Relaxed crystal structures

CuMgInTe3 (Cm), relaxed in r2SCAN+rVV10:
{"group": "Cm", "cell": {"a": 14.748, "b": 4.443, "c": 6.277, "beta": 115.18}, "sites": [["Cu", "2a", 0, 0, 0], ["Mg", "2a", 0.3384, 0, 0.3245], ["In", "2a", 0.6631, 0, 0.6373], ["Te", "2a", 0.1572, 0, 0.9131], ["Te", "2a", 0.4985, 0, 0.2042], ["Te", "2a", 0.8448, 0, 0.5957]]}

CuMgInTe3 (C2221), relaxed in r2SCAN+rVV10:
{"group": "C222_1", "cell": {"a": 6.27, "b": 18.9, "c": 6.274}, "sites": [["Mg", "4b", 0, 0.2495, 0.25], ["Cu", "4b", 0, 0.9201, 0.25], ["In", "4b", 0, 0.5812, 0.25], ["Te", "4a", 0.2182, 0, 0], ["Te", "8c", 0.2344, 0.1621, 0.5169]]}
